Relaxed structures from a DFT study of Pd on Cu's site at the 1/2⟨110⟩ 60° dislocation in Cu (Fm-3m)

They can include metastable forms and reference structures, such as a clean host or a free molecule. Learned potentials proposed many of the starting structures, and made any amorphous part.

The defect in the dipole's cell (Cu629Pd), relaxed in PBEsol with the first 426 atoms held:
630
Lattice="38.3183 0 -0.6299 1.134 24.7042 0.6525 0 0 7.559" pbc="T T T"
Cu 18.339 0.992 -0.262
Cu 37.302 9.267 -0.253
Cu 22.832 0.849 -0.23
Cu 27.319 0.823 -0.156
Cu 19.851 2.97 -0.183
Cu 34.447 11.239 -0.177
Cu 31.819 0.883 -0.057
Cu 24.316 2.868 -0.147
Cu 28.772 2.868 -0.083
Cu 25.798 4.902 -0.086
Cu 21.376 4.965 -0.121
Cu 16.905 5.121 -0.135
Cu 22.924 6.986 -0.073
Cu 27.272 6.958 -0.053
Cu 31.613 7.018 -0.056
Cu 18.603 7.118 -0.092
Cu 35.933 7.139 -0.117
Cu 33.022 9.123 -0.106
Cu 30.176 11.139 -0.064
Cu 31.607 13.244 -0.091
Cu 33.232 2.956 -0.027
Cu 37.722 3.107 0.033
Cu 30.205 4.933 -0.049
Cu 34.618 5.036 -0.019
Cu 24.434 9.028 -0.037
Cu 28.729 9.04 -0.048
Cu 20.152 9.137 -0.045
Cu 25.911 11.092 -0.016
Cu 21.645 11.161 -0.004
Cu 23.115 13.19 0.03
Cu 27.36 13.18 -0.005
Cu 28.777 15.287 0.007
Cu 30.151 17.4 0.036
Cu 24.568 15.238 0.063
Cu 20.353 15.375 0.083
Cu 25.974 17.339 0.115
Cu 21.868 17.389 0.132
Cu 24.024 19.441 0.17
Cu 28.649 19.459 0.201
Cu 1.882 7.311 0.271
Cu 25.514 21.459 0.269
Cu 22.476 23.546 0.329
Cu 30.078 21.494 0.379
Cu 26.986 23.493 0.387
Cu 31.522 23.528 0.525
Cu 0.779 5.183 0.729
Cu 3.948 3.23 0.837
Cu 20.588 0.906 1.011
Cu 16.083 1.089 0.986
Cu 11.574 1.232 0.953
Cu 8.514 3.272 1.002
Cu 5.376 5.264 1.049
Cu 25.073 0.823 1.06
Cu 22.087 2.905 1.091
Cu 26.544 2.857 1.143
Cu 17.604 3.058 1.067
Cu 13.071 3.241 1.051
Cu 19.151 5.034 1.129
Cu 14.624 5.216 1.125
Cu 9.965 5.306 1.124
Cu 38.073 7.225 1.056
Cu 35.164 9.186 1.094
Cu 33.741 13.292 1.095
Cu 29.57 0.842 1.157
Cu 34.068 0.947 1.237
Cu 31.001 2.902 1.207
Cu 23.59 4.921 1.154
Cu 28.002 4.907 1.194
Cu 32.408 4.977 1.225
Cu 20.756 7.04 1.176
Cu 25.098 6.959 1.198
Cu 29.444 6.98 1.209
Cu 33.777 7.071 1.185
Cu 16.478 7.215 1.163
Cu 8.213 7.37 1.197
Cu 12.332 7.409 1.169
Cu 26.582 9.021 1.222
Cu 22.288 9.067 1.22
Cu 30.876 9.075 1.191
Cu 18.027 9.23 1.212
Cu 13.807 9.441 1.219
Cu 28.043 11.108 1.226
Cu 32.311 11.181 1.15
Cu 29.481 13.21 1.22
Cu 30.89 15.311 1.211
Cu 32.265 17.403 1.168
Cu 35.471 3.026 1.258
Cu 36.843 5.107 1.274
Cu 23.778 11.107 1.253
Cu 19.519 11.247 1.256
Cu 15.279 11.455 1.26
Cu 25.239 13.164 1.277
Cu 20.992 13.262 1.296
Cu 16.753 13.47 1.3
Cu 22.46 15.28 1.336
Cu 26.672 15.254 1.301
Cu 18.243 15.485 1.344
Cu 4.005 7.338 1.35
Cu 23.921 17.324 1.386
Cu 28.05 17.378 1.352
Cu 19.789 17.499 1.393
Cu 15.524 17.684 1.382
Cu 26.353 19.438 1.435
Cu 21.692 19.502 1.432
Cu 17.148 19.687 1.429
Cu 30.935 19.482 1.532
Cu 23.237 21.484 1.509
Cu 18.7 21.659 1.49
Cu 14.21 21.822 1.469
Cu 15.713 23.815 1.548
Cu 27.796 21.473 1.567
Cu 24.729 23.501 1.611
Cu 20.22 23.628 1.573
Cu 32.362 21.517 1.75
Cu 29.252 23.505 1.707
Cu 33.785 23.576 1.852
Cu 1.669 3.186 1.986
Cu 13.827 1.177 2.232
Cu 6.231 3.251 2.2
Cu 3.078 5.236 2.17
Cu 22.832 0.849 2.29
Cu 18.339 0.992 2.257
Cu 19.851 2.97 2.336
Cu 15.343 3.156 2.32
Cu 10.794 3.279 2.294
Cu 37.302 9.267 2.267
Cu 34.447 11.239 2.343
Cu 27.319 0.823 2.363
Cu 24.316 2.868 2.373
Cu 28.772 2.868 2.437
Cu 25.798 4.902 2.434
Cu 21.376 4.965 2.399
Cu 16.905 5.121 2.384
Cu 7.662 5.286 2.365
Cu 12.299 5.29 2.387
Cu 22.924 6.986 2.447
Cu 18.603 7.118 2.427
Cu 35.933 7.139 2.403
Cu 14.389 7.326 2.424
Cu 10.282 7.41 2.438
Cu 33.022 9.123 2.414
Cu 31.607 13.244 2.429
Cu 33.018 15.344 2.383
Cu 31.819 0.883 2.463
Cu 33.232 2.956 2.492
Cu 30.205 4.933 2.47
Cu 34.618 5.036 2.501
Cu 27.272 6.958 2.466
Cu 31.613 7.018 2.463
Cu 6.117 7.343 2.503
Cu 24.434 9.028 2.483
Cu 28.729 9.04 2.472
Cu 20.152 9.137 2.475
Cu 15.915 9.339 2.473
Cu 11.7 9.499 2.49
Cu 25.911 11.092 2.504
Cu 30.176 11.139 2.456
Cu 21.645 11.161 2.515
Cu 17.398 11.351 2.517
Cu 13.156 11.537 2.525
Cu 23.115 13.19 2.549
Cu 27.36 13.18 2.514
Cu 28.777 15.287 2.526
Cu 37.722 3.107 2.552
Cu 18.872 13.364 2.558
Cu 14.627 13.561 2.56
Cu 24.568 15.238 2.583
Cu 20.353 15.375 2.603
Cu 16.121 15.583 2.602
Cu 25.974 17.339 2.635
Cu 30.151 17.4 2.555
Cu 21.868 17.389 2.652
Cu 17.672 17.601 2.65
Cu 24.025 19.441 2.689
Cu 28.649 19.459 2.72
Cu 19.401 19.596 2.692
Cu 14.919 19.76 2.68
Cu 16.449 21.751 2.742
Cu 1.882 7.311 2.79
Cu 25.514 21.459 2.788
Cu 20.964 21.561 2.758
Cu 22.476 23.546 2.849
Cu 17.964 23.725 2.821
Cu 13.468 23.881 2.791
Cu 30.078 21.494 2.898
Cu 26.986 23.493 2.907
Cu 31.522 23.528 3.045
Cu 0.779 5.183 3.249
Cu 3.948 3.23 3.357
Cu 20.588 0.906 3.531
Cu 16.083 1.089 3.505
Cu 11.574 1.232 3.472
Cu 8.514 3.272 3.521
Cu 25.073 0.823 3.579
Cu 22.087 2.905 3.61
Cu 17.604 3.058 3.587
Cu 13.071 3.241 3.571
Cu 19.151 5.034 3.649
Cu 14.624 5.216 3.644
Cu 5.376 5.264 3.569
Cu 9.965 5.306 3.644
Cu 38.073 7.225 3.576
Cu 35.164 9.186 3.614
Cu 33.741 13.292 3.615
Cu 29.57 0.842 3.676
Cu 26.544 2.857 3.662
Cu 31.001 2.902 3.727
Cu 23.59 4.921 3.674
Cu 28.002 4.907 3.713
Cu 32.408 4.977 3.744
Cu 20.756 7.04 3.696
Cu 25.098 6.959 3.718
Cu 29.444 6.98 3.729
Cu 33.777 7.071 3.705
Cu 16.478 7.215 3.683
Cu 8.213 7.37 3.717
Cu 12.332 7.409 3.689
Cu 26.582 9.021 3.741
Cu 22.288 9.067 3.739
Cu 30.876 9.075 3.711
Cu 18.027 9.23 3.732
Cu 13.807 9.441 3.739
Cu 28.043 11.108 3.746
Cu 32.311 11.181 3.669
Cu 29.481 13.21 3.74
Cu 30.89 15.311 3.731
Cu 32.265 17.403 3.688
Cu 34.068 0.947 3.757
Cu 35.471 3.026 3.777
Cu 36.843 5.107 3.793
Cu 23.778 11.107 3.772
Cu 19.519 11.247 3.776
Cu 15.279 11.455 3.779
Cu 25.239 13.164 3.796
Cu 20.992 13.262 3.816
Cu 16.753 13.47 3.819
Cu 26.672 15.254 3.821
Cu 4.005 7.338 3.87
Cu 22.46 15.28 3.855
Cu 18.243 15.485 3.864
Cu 23.921 17.324 3.905
Cu 28.05 17.378 3.872
Cu 19.789 17.499 3.913
Cu 15.524 17.684 3.902
Cu 17.148 19.687 3.948
Cu 26.353 19.438 3.955
Cu 21.692 19.502 3.951
Cu 23.237 21.484 4.028
Cu 18.7 21.659 4.01
Cu 14.21 21.822 3.989
Cu 30.935 19.482 4.052
Cu 27.796 21.473 4.087
Cu 24.729 23.501 4.13
Cu 20.22 23.628 4.093
Cu 15.713 23.815 4.068
Cu 29.252 23.505 4.226
Cu 32.362 21.517 4.27
Cu 33.785 23.576 4.372
Cu 1.669 3.186 4.505
Cu 6.231 3.251 4.719
Cu 3.078 5.236 4.69
Cu 22.832 0.849 4.81
Cu 18.339 0.992 4.777
Cu 13.827 1.177 4.751
Cu 15.343 3.156 4.84
Cu 10.794 3.279 4.814
Cu 37.302 9.267 4.786
Cu 27.319 0.823 4.883
Cu 24.316 2.868 4.892
Cu 19.851 2.97 4.856
Cu 21.376 4.965 4.919
Cu 16.905 5.121 4.904
Cu 7.662 5.286 4.885
Cu 12.299 5.29 4.907
Cu 18.603 7.118 4.947
Cu 35.933 7.139 4.922
Cu 14.389 7.326 4.943
Cu 33.022 9.123 4.934
Cu 34.447 11.239 4.862
Cu 31.607 13.244 4.948
Cu 33.018 15.344 4.902
Cu 31.819 0.883 4.982
Cu 28.772 2.868 4.956
Cu 33.232 2.956 5.012
Cu 25.798 4.902 4.953
Cu 30.205 4.933 4.99
Cu 34.618 5.036 5.02
Cu 22.924 6.986 4.966
Cu 27.272 6.958 4.986
Cu 31.613 7.018 4.983
Cu 6.117 7.343 5.022
Cu 10.282 7.41 4.958
Cu 24.434 9.028 5.003
Cu 28.729 9.04 4.992
Cu 20.152 9.137 4.994
Cu 15.915 9.339 4.992
Cu 11.7 9.499 5.01
Cu 25.911 11.092 5.023
Cu 30.176 11.139 4.975
Cu 21.645 11.161 5.035
Cu 17.398 11.351 5.037
Cu 13.156 11.537 5.045
Cu 27.36 13.18 5.034
Cu 28.777 15.287 5.046
Cu 37.722 3.107 5.072
Cu 23.115 13.19 5.069
Cu 18.872 13.364 5.078
Cu 14.627 13.561 5.08
Cu 24.568 15.238 5.102
Cu 20.353 15.375 5.122
Cu 16.121 15.583 5.122
Cu 30.151 17.4 5.075
Cu 25.974 17.339 5.155
Cu 21.868 17.389 5.172
Cu 17.672 17.601 5.17
Cu 24.024 19.441 5.209
Cu 28.649 19.459 5.24
Cu 19.401 19.596 5.211
Cu 14.919 19.76 5.199
Cu 1.882 7.311 5.31
Cu 25.514 21.459 5.308
Cu 20.964 21.561 5.278
Cu 16.449 21.751 5.262
Cu 17.964 23.725 5.341
Cu 13.468 23.881 5.311
Cu 30.078 21.494 5.418
Cu 22.476 23.546 5.368
Cu 26.986 23.493 5.427
Cu 31.522 23.528 5.564
Cu 0.779 5.183 5.768
Cu 3.948 3.23 5.877
Cu 16.083 1.089 6.025
Cu 11.574 1.232 5.992
Cu 8.514 3.272 6.041
Cu 25.073 0.823 6.099
Cu 20.588 0.906 6.05
Cu 22.087 2.905 6.13
Cu 17.604 3.058 6.107
Cu 13.071 3.241 6.09
Cu 5.376 5.264 6.088
Cu 38.073 7.225 6.096
Cu 35.164 9.186 6.133
Cu 33.741 13.292 6.134
Cu 29.57 0.842 6.196
Cu 26.544 2.857 6.182
Cu 31.001 2.902 6.247
Cu 23.59 4.921 6.194
Cu 28.002 4.907 6.233
Cu 19.151 5.034 6.168
Cu 14.624 5.216 6.164
Cu 9.965 5.306 6.164
Cu 20.756 7.04 6.215
Cu 25.098 6.959 6.237
Cu 29.444 6.98 6.249
Cu 33.777 7.071 6.224
Cu 16.478 7.215 6.202
Cu 8.213 7.37 6.236
Cu 12.332 7.409 6.209
Cu 30.876 9.075 6.231
Cu 32.311 11.181 6.189
Cu 32.265 17.403 6.207
Cu 34.068 0.947 6.277
Cu 35.471 3.026 6.297
Cu 32.408 4.977 6.264
Cu 36.843 5.107 6.313
Cu 26.582 9.021 6.261
Cu 22.288 9.067 6.259
Cu 18.027 9.23 6.251
Cu 13.807 9.441 6.258
Cu 23.778 11.107 6.292
Cu 28.043 11.108 6.265
Cu 19.519 11.247 6.296
Cu 15.279 11.455 6.299
Cu 25.239 13.164 6.316
Cu 29.481 13.21 6.259
Cu 20.992 13.262 6.335
Cu 16.753 13.47 6.339
Cu 26.672 15.254 6.34
Cu 30.89 15.311 6.251
Cu 4.005 7.338 6.389
Cu 22.46 15.28 6.375
Cu 18.243 15.485 6.384
Cu 23.921 17.324 6.425
Cu 28.05 17.378 6.392
Cu 19.789 17.499 6.433
Cu 15.524 17.684 6.422
Cu 26.353 19.438 6.475
Cu 21.692 19.502 6.471
Cu 17.148 19.687 6.468
Cu 23.237 21.484 6.548
Cu 18.7 21.659 6.53
Cu 14.21 21.822 6.509
Cu 30.935 19.482 6.572
Cu 27.796 21.473 6.606
Cu 24.729 23.501 6.65
Cu 20.22 23.628 6.614
Cu 15.713 23.815 6.588
Cu 29.252 23.505 6.746
Cu 32.362 21.517 6.789
Cu 33.785 23.576 6.892
Cu 1.669 3.186 7.025
Cu 6.231 3.251 7.239
Cu 3.078 5.236 7.209
Cu 13.827 1.177 7.271
Cu 10.794 3.279 7.334
Cu 15.343 3.156 7.359
Cu 7.662 5.286 7.405
Cu 12.299 5.29 7.426
Cu 33.018 15.344 7.422
Cu 6.117 7.343 7.542
Cu 14.389 7.326 7.463
Cu 10.282 7.41 7.478
Cu 15.915 9.339 7.512
Cu 11.7 9.499 7.53
Cu 17.398 11.351 7.556
Cu 13.156 11.537 7.565
Cu 18.872 13.364 7.599
Cu 14.627 13.561 7.599
Cu 16.121 15.583 7.641
Cu 17.672 17.601 7.689
Cu 19.401 19.596 7.732
Cu 14.919 19.76 7.72
Cu 20.964 21.561 7.798
Cu 16.449 21.751 7.781
Cu 13.468 23.881 7.83
Cu 17.964 23.725 7.86
Cu 36.32 1.028 0.007
Cu 33.237 19.515 0.436
Cu 34.636 21.572 0.59
Cu 36.042 23.651 0.635
Cu 2.518 1.18 0.718
Cu 37.768 19.653 0.664
Cu 39.143 21.736 0.675
Cu 36.512 17.537 0.843
Cu 7.055 1.24 0.868
Cu 38.008 13.444 0.907
Cu 36.581 11.313 0.997
Cu 35.153 15.407 1.003
Cu 9.596 9.492 1.25
Cu 5.38 9.431 1.329
Cu 6.793 11.529 1.327
Cu 11.032 11.574 1.277
Cu 8.232 13.636 1.326
Cu 12.497 13.624 1.303
Cu 5.415 15.635 1.34
Cu 9.699 15.719 1.335
Cu 13.989 15.658 1.338
Cu 2.464 17.685 1.345
Cu 6.88 17.767 1.327
Cu 3.866 19.807 1.317
Cu 2.23 23.816 1.325
Cu 2.533 11.457 1.441
Cu 3.964 13.558 1.391
Cu 1.102 15.568 1.443
Cu 11.194 17.778 1.361
Cu 8.3 19.841 1.366
Cu 12.705 19.812 1.406
Cu 5.296 21.858 1.354
Cu 9.757 21.885 1.422
Cu 6.734 23.909 1.413
Cu 1.119 9.35 1.523
Cu 11.228 23.915 1.506
Cu 0.258 1.112 1.929
Cu 35.525 19.576 1.856
Cu 36.896 21.655 1.903
Cu 38.298 23.736 1.926
Cu 38.651 17.62 2.029
Cu 4.785 1.22 2.052
Cu 9.319 1.249 2.181
Cu 38.715 11.395 2.161
Cu 37.286 15.492 2.156
Cu 34.387 17.446 2.241
Cu 35.875 13.362 2.262
Cu 36.32 1.028 2.526
Cu 7.492 9.457 2.54
Cu 4.666 11.498 2.633
Cu 8.912 11.564 2.556
Cu 6.102 13.594 2.611
Cu 10.364 13.647 2.57
Cu 7.549 15.706 2.601
Cu 11.846 15.705 2.594
Pd 4.673 17.733 2.608
Cu 13.362 17.744 2.632
Cu 9.026 17.785 2.611
Cu 1.671 19.722 2.58
Cu 10.5 19.839 2.648
Cu 6.113 19.85 2.61
Cu 3.06 21.811 2.588
Cu 7.534 21.887 2.649
Cu 4.482 23.875 2.623
Cu 3.255 9.403 2.668
Cu 1.824 13.51 2.715
Cu 3.236 15.598 2.652
Cu 11.983 21.867 2.71
Cu 8.986 23.923 2.726
Cu 33.237 19.515 2.956
Cu 34.636 21.572 3.109
Cu 2.518 1.18 3.238
Cu 37.768 19.653 3.182
Cu 39.143 21.736 3.193
Cu 36.042 23.651 3.155
Cu 7.055 1.24 3.388
Cu 38.008 13.444 3.428
Cu 36.513 17.538 3.362
Cu 36.581 11.313 3.517
Cu 35.154 15.407 3.524
Cu 5.38 9.431 3.849
Cu 9.596 9.492 3.769
Cu 6.793 11.53 3.846
Cu 11.033 11.574 3.796
Cu 8.232 13.636 3.844
Cu 12.497 13.624 3.822
Cu 2.23 23.817 3.845
Cu 3.963 13.558 3.916
Cu 5.412 15.638 3.893
Cu 9.699 15.719 3.853
Cu 13.989 15.658 3.858
Cu 2.468 17.685 3.902
Cu 6.88 17.768 3.885
Cu 11.194 17.778 3.88
Cu 3.867 19.81 3.871
Cu 8.299 19.842 3.891
Cu 12.705 19.812 3.927
Cu 5.297 21.859 3.878
Cu 9.757 21.886 3.943
Cu 6.734 23.909 3.934
Cu 1.119 9.35 4.043
Cu 2.532 11.457 3.962
Cu 1.103 15.567 3.967
Cu 11.228 23.915 4.026
Cu 0.258 1.112 4.449
Cu 35.524 19.576 4.375
Cu 36.896 21.655 4.422
Cu 38.297 23.736 4.445
Cu 4.785 1.219 4.572
Cu 38.65 17.621 4.551
Cu 9.318 1.248 4.701
Cu 38.716 11.397 4.681
Cu 37.287 15.493 4.677
Cu 35.876 13.362 4.781
Cu 34.386 17.446 4.76
Cu 36.321 1.027 5.046
Cu 7.492 9.457 5.06
Cu 8.912 11.564 5.074
Cu 6.103 13.595 5.133
Cu 10.364 13.647 5.088
Cu 7.557 15.699 5.123
Cu 11.846 15.705 5.113
Cu 9.027 17.784 5.134
Cu 1.662 19.727 5.102
Cu 6.084 19.813 5.128
Cu 3.058 21.811 5.111
Cu 4.482 23.873 5.144
Cu 3.255 9.404 5.189
Cu 4.666 11.499 5.155
Cu 1.828 13.518 5.235
Cu 3.255 15.631 5.171
Cu 4.67 17.73 5.159
Cu 13.363 17.744 5.151
Cu 10.499 19.838 5.169
Cu 7.524 21.876 5.169
Cu 11.981 21.867 5.23
Cu 8.981 23.919 5.246
Cu 33.238 19.515 5.476
Cu 34.637 21.572 5.629
Cu 37.763 19.655 5.702
Cu 39.139 21.739 5.714
Cu 36.043 23.651 5.675
Cu 2.518 1.181 5.757
Cu 7.054 1.239 5.907
Cu 38.011 13.446 5.947
Cu 36.51 17.538 5.881
Cu 36.582 11.313 6.037
Cu 35.152 15.407 6.043
Cu 9.595 9.493 6.289
Cu 11.032 11.574 6.316
Cu 12.497 13.624 6.342
Cu 5.38 9.43 6.369
Cu 6.794 11.529 6.366
Cu 3.965 13.57 6.433
Cu 8.236 13.632 6.364
Cu 5.407 15.663 6.397
Cu 9.703 15.717 6.373
Cu 13.987 15.659 6.377
Cu 2.491 17.686 6.404
Cu 6.851 17.764 6.386
Cu 11.195 17.777 6.4
Cu 3.875 19.783 6.373
Cu 8.288 19.835 6.408
Cu 12.707 19.812 6.446
Cu 5.294 21.848 6.395
Cu 2.229 23.817 6.365
Cu 2.533 11.461 6.481
Cu 1.11 15.572 6.485
Cu 9.752 21.882 6.462
Cu 6.732 23.904 6.453
Cu 11.226 23.913 6.545
Cu 1.119 9.351 6.563
Cu 35.524 19.576 6.896
Cu 36.896 21.655 6.943
Cu 0.258 1.112 6.969
Cu 38.297 23.736 6.966
Cu 4.784 1.219 7.092
Cu 38.647 17.62 7.065
Cu 9.318 1.248 7.22
Cu 38.716 11.397 7.201
Cu 37.286 15.493 7.194
Cu 35.876 13.362 7.301
Cu 34.387 17.446 7.281
Cu 7.492 9.457 7.58
Cu 8.912 11.564 7.596
Cu 6.104 13.594 7.647
Cu 10.364 13.647 7.61
Cu 7.558 15.698 7.636
Cu 11.846 15.705 7.634
Cu 4.669 17.73 7.618
Cu 9.027 17.784 7.647
Cu 1.662 19.726 7.615
Cu 6.083 19.813 7.65
Cu 3.058 21.81 7.625
Cu 3.256 9.405 7.707
Cu 4.666 11.499 7.671
Cu 3.255 15.632 7.692
Cu 13.363 17.744 7.671
Cu 10.499 19.837 7.686
Cu 7.523 21.875 7.689
Cu 11.981 21.867 7.749
Cu 4.481 23.873 7.661
Cu 1.828 13.518 7.755
Cu 8.981 23.918 7.765

The defect in the perfect supercell (Cu242Pd), relaxed in PBEsol with the first 36 atoms held:
243
Lattice="19.6389 0 1.2598 10.9105 18.5157 1.2598 0 0 7.559" pbc="T T T"
Cu 6.546 6.172 1.26
Cu 8.001 8.229 1.26
Cu 7.274 4.115 2.52
Cu 8.728 6.172 2.52
Cu 5.819 8.229 2.52
Cu 10.183 8.229 2.52
Cu 16.002 10.287 2.52
Cu 20.366 10.287 2.52
Cu 17.457 12.344 2.52
Cu 18.912 14.401 2.52
Cu 6.546 6.172 3.78
Cu 8.001 8.229 3.78
Cu 18.184 10.287 3.78
Cu 19.639 12.344 3.78
Cu 7.274 4.115 5.039
Cu 8.728 6.172 5.039
Cu 5.819 8.229 5.039
Cu 10.183 8.229 5.039
Cu 16.002 10.287 5.039
Cu 20.366 10.287 5.039
Cu 17.457 12.344 5.039
Cu 18.912 14.401 5.039
Cu 6.546 6.172 6.299
Cu 8.001 8.229 6.299
Cu 18.184 10.287 6.299
Cu 19.639 12.344 6.299
Cu 7.274 4.115 7.559
Cu 8.728 6.172 7.559
Cu 5.819 8.229 7.559
Cu 10.183 8.229 7.559
Cu 16.002 10.287 7.559
Cu 20.366 10.287 7.559
Cu 17.457 12.344 7.559
Cu 18.912 14.401 7.559
Cu 18.184 10.287 8.819
Cu 19.639 12.344 8.819
Cu 0.038 0 0.017
Cu 2.196 -0.001 1.262
Cu 6.549 0 1.26
Cu 10.904 0 1.259
Cu 15.236 0.001 1.276
Cu 3.642 2.059 1.261
Cu 8.002 2.058 1.259
Cu 12.363 2.058 1.258
Cu 16.716 2.093 1.277
Cu 5.093 4.116 1.26
Cu 9.455 4.115 1.26
Cu 13.818 4.117 1.258
Cu 10.909 6.173 1.26
Cu 15.272 6.179 1.26
Cu 12.365 8.229 1.26
Cu 9.456 10.284 1.26
Cu 13.82 10.287 1.26
Cu 10.913 12.336 1.26
Cu 12.367 14.399 1.259
Cu 4.372 0 2.519
Cu 8.727 0 2.519
Cu 13.079 0.001 2.522
Cu 1.456 2.057 2.519
Cu 5.823 2.058 2.519
Cu 10.183 2.058 2.518
Cu 14.537 2.064 2.522
Cu 18.912 2.057 2.519
Cu 2.91 4.115 2.519
Cu 11.636 4.116 2.518
Cu 15.997 4.127 2.522
Cu 20.366 4.115 2.519
Cu 4.364 6.172 2.52
Cu 13.091 6.173 2.519
Cu 17.456 6.177 2.521
Cu 21.821 6.172 2.52
Cu 14.546 8.233 2.52
Cu 18.911 8.231 2.52
Cu 23.275 8.228 2.52
Cu 7.274 10.285 2.52
Cu 11.639 10.283 2.52
Cu 24.73 10.284 2.52
Cu 8.729 12.339 2.521
Cu 13.094 12.342 2.519
Cu 21.82 12.343 2.52
Cu 26.184 12.338 2.52
Cu 10.189 14.389 2.522
Cu 14.55 14.399 2.519
Cu 23.272 14.398 2.52
Cu 27.639 14.39 2.522
Cu 29.108 16.423 2.537
Cu 11.648 16.451 2.523
Cu 16.004 16.458 2.519
Cu 20.363 16.458 2.52
Cu 24.72 16.454 2.521
Cu 17.457 0 2.55
Cu 2.196 -0.001 3.776
Cu 6.549 0 3.779
Cu 10.903 0 3.779
Cu 15.264 0.003 3.779
Cu 3.642 2.059 3.778
Cu 8.004 2.058 3.779
Cu 12.358 2.06 3.779
Cu 16.724 2.067 3.779
Cu 5.093 4.115 3.779
Cu 9.456 4.115 3.779
Cu 13.815 4.121 3.779
Cu 18.183 4.115 3.779
Cu 10.91 6.172 3.779
Cu 15.272 6.179 3.779
Cu 19.639 6.173 3.78
Cu 12.366 8.227 3.779
Cu 16.729 8.233 3.779
Cu 21.094 8.23 3.779
Cu 9.456 10.283 3.779
Cu 13.819 10.288 3.779
Cu 22.549 10.287 3.78
Cu 10.914 12.337 3.779
Cu 15.275 12.344 3.779
Cu 24.003 12.344 3.779
Cu 12.371 14.395 3.779
Cu 16.73 14.4 3.78
Cu 21.093 14.4 3.78
Cu 25.458 14.401 3.779
Cu 13.827 16.456 3.779
Cu 18.182 16.458 3.78
Cu 22.544 16.457 3.781
Cu 26.913 16.46 3.778
Cu 10.922 18.513 3.779
Cu 0.039 0 5.021
Cu 4.371 0 5.039
Cu 8.726 0 5.039
Cu 13.079 0.001 5.036
Cu 17.457 0 5.008
Cu 1.465 2.062 5.037
Cu 5.822 2.058 5.038
Cu 10.182 2.058 5.04
Cu 14.538 2.064 5.035
Cu 18.911 2.056 5.039
Cu 2.914 4.118 5.039
Cu 11.636 4.116 5.04
Cu 15.997 4.127 5.036
Cu 20.367 4.114 5.039
Cu 4.365 6.173 5.039
Cu 13.091 6.173 5.04
Cu 17.456 6.177 5.038
Cu 21.821 6.172 5.039
Cu 14.546 8.233 5.039
Cu 18.912 8.231 5.039
Cu 23.275 8.229 5.039
Cu 7.274 10.285 5.039
Cu 11.639 10.283 5.039
Cu 24.73 10.286 5.039
Cu 8.729 12.339 5.037
Cu 13.094 12.343 5.04
Cu 21.821 12.344 5.039
Cu 26.186 12.343 5.039
Cu 10.189 14.389 5.036
Cu 14.549 14.4 5.04
Cu 23.276 14.401 5.039
Cu 27.642 14.4 5.038
Cu 29.101 16.449 5.039
Cu 11.649 16.451 5.035
Cu 16.003 16.458 5.04
Cu 20.363 16.458 5.039
Cu 24.73 16.459 5.039
Cu 2.196 0.001 6.299
Cu 6.549 0 6.299
Cu 10.904 0 6.299
Cu 15.238 0.001 6.281
Cu 3.644 2.06 6.299
Cu 8.001 2.058 6.299
Cu 12.363 2.058 6.299
Cu 16.717 2.093 6.281
Cu 5.094 4.116 6.299
Cu 9.455 4.115 6.299
Cu 13.818 4.117 6.299
Cu 18.186 4.126 6.296
Cu 10.909 6.173 6.299
Cu 15.272 6.179 6.299
Cu 19.64 6.177 6.298
Cu 12.365 8.229 6.299
Cu 16.729 8.232 6.299
Cu 21.095 8.232 6.299
Cu 9.456 10.284 6.298
Cu 13.82 10.287 6.299
Cu 22.549 10.287 6.299
Cu 10.913 12.337 6.299
Cu 15.276 12.344 6.299
Cu 24.004 12.344 6.299
Cu 12.367 14.399 6.3
Cu 16.73 14.401 6.299
Cu 21.093 14.4 6.299
Cu 25.458 14.401 6.299
Cu 13.823 16.458 6.3
Cu 18.183 16.458 6.3
Cu 22.544 16.457 6.298
Cu 26.913 16.459 6.299
Cu 29.108 16.423 7.54
Cu 4.372 0 7.559
Cu 8.727 0 7.559
Cu 13.08 -0.001 7.558
Pd 17.457 0 7.558
Cu 1.465 2.062 7.56
Cu 5.822 2.058 7.559
Cu 10.182 2.058 7.558
Cu 14.546 2.058 7.558
Cu 18.936 2.091 7.559
Cu 2.913 4.118 7.559
Cu 11.636 4.116 7.559
Cu 15.998 4.128 7.558
Cu 20.373 4.125 7.559
Cu 4.365 6.173 7.559
Cu 13.091 6.173 7.559
Cu 17.456 6.178 7.559
Cu 21.823 6.176 7.559
Cu 14.546 8.232 7.559
Cu 18.912 8.232 7.559
Cu 23.276 8.23 7.559
Cu 7.273 10.284 7.559
Cu 11.639 10.284 7.559
Cu 24.73 10.285 7.559
Cu 8.729 12.337 7.559
Cu 13.094 12.342 7.559
Cu 21.82 12.342 7.559
Cu 26.184 12.339 7.558
Cu 10.188 14.387 7.559
Cu 14.549 14.4 7.559
Cu 23.273 14.398 7.558
Cu 27.639 14.389 7.556
Cu 11.64 16.457 7.559
Cu 16.004 16.457 7.559
Cu 20.364 16.458 7.559
Cu 24.721 16.453 7.557
Cu 18.185 4.126 8.821
Cu 19.64 6.177 8.819
Cu 16.729 8.232 8.819
Cu 21.094 8.231 8.819
Cu 22.548 10.286 8.819
Cu 15.276 12.343 8.818
Cu 24.001 12.34 8.819
Cu 16.73 14.4 8.819
Cu 21.092 14.4 8.819
Cu 25.451 14.391 8.819
Cu 26.889 16.424 8.818
Cu 13.823 16.458 8.818
Cu 18.184 16.458 8.819
Cu 22.542 16.456 8.819
